Relaxed structures: Ta6AlGe

In Ta6AlGe, one Ge atom in 4 was replaced by As, In or Sb. All runs used one cell of 32 atoms, in which the atoms and the lattice relaxed.

Ta6AlGe (Pm-3), relaxed in r2SCAN+SOC:
{"group": "Pm-3", "cell": {"a": 5.161}, "sites": [["Al", "1a", 0, 0, 0], ["Ge", "1b", 0.5, 0.5, 0.5], ["Ta", "6f", 0, 0.5, 0.249]]}

Ta6AlGe (Pm-3), relaxed in HSE06:
{"group": "Pm-3", "cell": {"a": 5.165}, "sites": [["Al", "1a", 0, 0, 0], ["Ge", "1b", 0.5, 0.5, 0.5], ["Ta", "6f", 0, 0.5, 0.2489]]}

As substituting for Ge in Ta6AlGe (Pm-3), 1 in 4, relaxed in r2SCAN:
{"group": "Im-3", "cell": {"a": 10.323}, "sites": [["Al", "8c", 0.25, 0.25, 0.25], ["As", "2a", 0, 0, 0], ["Ge", "6b", 0, 0, 0.5], ["Ta", "24g", 0, 0.1258, 0.2498], ["Ta", "24g", 0, 0.3746, 0.2508]]}

As substituting for Ge in Ta6AlGe (Pm-3), 1 in 4, relaxed in PBEsol:
{"group": "Im-3", "cell": {"a": 10.263}, "sites": [["Al", "8c", 0.25, 0.25, 0.25], ["As", "2a", 0, 0, 0], ["Ge", "6b", 0, 0, 0.5], ["Ta", "24g", 0, 0.1256, 0.2496], ["Ta", "24g", 0, 0.3748, 0.2509]]}

As substituting for Ge in Ta6AlGe (Pm-3), 1 in 4, relaxed in r2SCAN+SOC:
{"group": "Im-3", "cell": {"a": 10.319}, "sites": [["Al", "8c", 0.25, 0.25, 0.25], ["As", "2a", 0, 0, 0], ["Ge", "6b", 0, 0, 0.5], ["Ta", "24g", 0, 0.1258, 0.2497], ["Ta", "24g", 0, 0.3747, 0.2507]]}

As substituting for Ge in Ta6AlGe (Pm-3), 1 in 4, relaxed in HSE06:
{"group": "Im-3", "cell": {"a": 10.326}, "sites": [["Al", "8c", 0.25, 0.25, 0.25], ["As", "2a", 0, 0, 0], ["Ge", "6b", 0, 0, 0.5], ["Ta", "24g", 0, 0.1259, 0.2489], ["Ta", "24g", 0, 0.3747, 0.2513]]}

In substituting for Ge in Ta6AlGe (Pm-3), 1 in 4, relaxed in r2SCAN:
{"group": "Im-3", "cell": {"a": 10.37}, "sites": [["Al", "8c", 0.25, 0.25, 0.25], ["Ge", "6b", 0, 0, 0.5], ["In", "2a", 0, 0, 0], ["Ta", "24g", 0, 0.1253, 0.2593], ["Ta", "24g", 0, 0.3741, 0.2473]]}

In substituting for Ge in Ta6AlGe (Pm-3), 1 in 4, relaxed in PBEsol:
{"group": "Im-3", "cell": {"a": 10.308}, "sites": [["Al", "8c", 0.25, 0.25, 0.25], ["Ge", "6b", 0, 0, 0.5], ["In", "2a", 0, 0, 0], ["Ta", "24g", 0, 0.1253, 0.2586], ["Ta", "24g", 0, 0.3742, 0.2477]]}

In substituting for Ge in Ta6AlGe (Pm-3), 1 in 4, relaxed in r2SCAN+SOC:
{"group": "Im-3", "cell": {"a": 10.366}, "sites": [["Al", "8c", 0.25, 0.25, 0.25], ["Ge", "6b", 0, 0, 0.5], ["In", "2a", 0, 0, 0], ["Ta", "24g", 0, 0.1253, 0.2595], ["Ta", "24g", 0, 0.3741, 0.2473]]}

In substituting for Ge in Ta6AlGe (Pm-3), 1 in 4, relaxed in HSE06:
{"group": "Im-3", "cell": {"a": 10.379}, "sites": [["Al", "8c", 0.25, 0.25, 0.25], ["Ge", "6b", 0, 0, 0.5], ["In", "2a", 0, 0, 0], ["Ta", "24g", 0, 0.1249, 0.2619], ["Ta", "24g", 0, 0.3739, 0.2459]]}

Sb substituting for Ge in Ta6AlGe (Pm-3), 1 in 4, relaxed in r2SCAN:
{"group": "Im-3", "cell": {"a": 10.362}, "sites": [["Al", "8c", 0.25, 0.25, 0.25], ["Ge", "6b", 0, 0, 0.5], ["Sb", "2a", 0, 0, 0], ["Ta", "24g", 0, 0.1262, 0.2561], ["Ta", "24g", 0, 0.3749, 0.2493]]}

Sb substituting for Ge in Ta6AlGe (Pm-3), 1 in 4, relaxed in PBEsol:
{"group": "Im-3", "cell": {"a": 10.302}, "sites": [["Al", "8c", 0.25, 0.25, 0.25], ["Ge", "6b", 0, 0, 0.5], ["Sb", "2a", 0, 0, 0], ["Ta", "24g", 0, 0.1259, 0.2562], ["Ta", "24g", 0, 0.3749, 0.2494]]}

Sb substituting for Ge in Ta6AlGe (Pm-3), 1 in 4, relaxed in r2SCAN+SOC:
{"group": "Im-3", "cell": {"a": 10.358}, "sites": [["Al", "8c", 0.25, 0.25, 0.25], ["Ge", "6b", 0, 0, 0.5], ["Sb", "2a", 0, 0, 0], ["Ta", "24g", 0, 0.1262, 0.2562], ["Ta", "24g", 0, 0.3749, 0.2493]]}

Sb substituting for Ge in Ta6AlGe (Pm-3), 1 in 4, relaxed in HSE06:
{"group": "Im-3", "cell": {"a": 10.367}, "sites": [["Al", "8c", 0.25, 0.25, 0.25], ["Ge", "6b", 0, 0, 0.5], ["Sb", "2a", 0, 0, 0], ["Ta", "24g", 0, 0.126, 0.2574], ["Ta", "24g", 0, 0.3748, 0.2484]]}
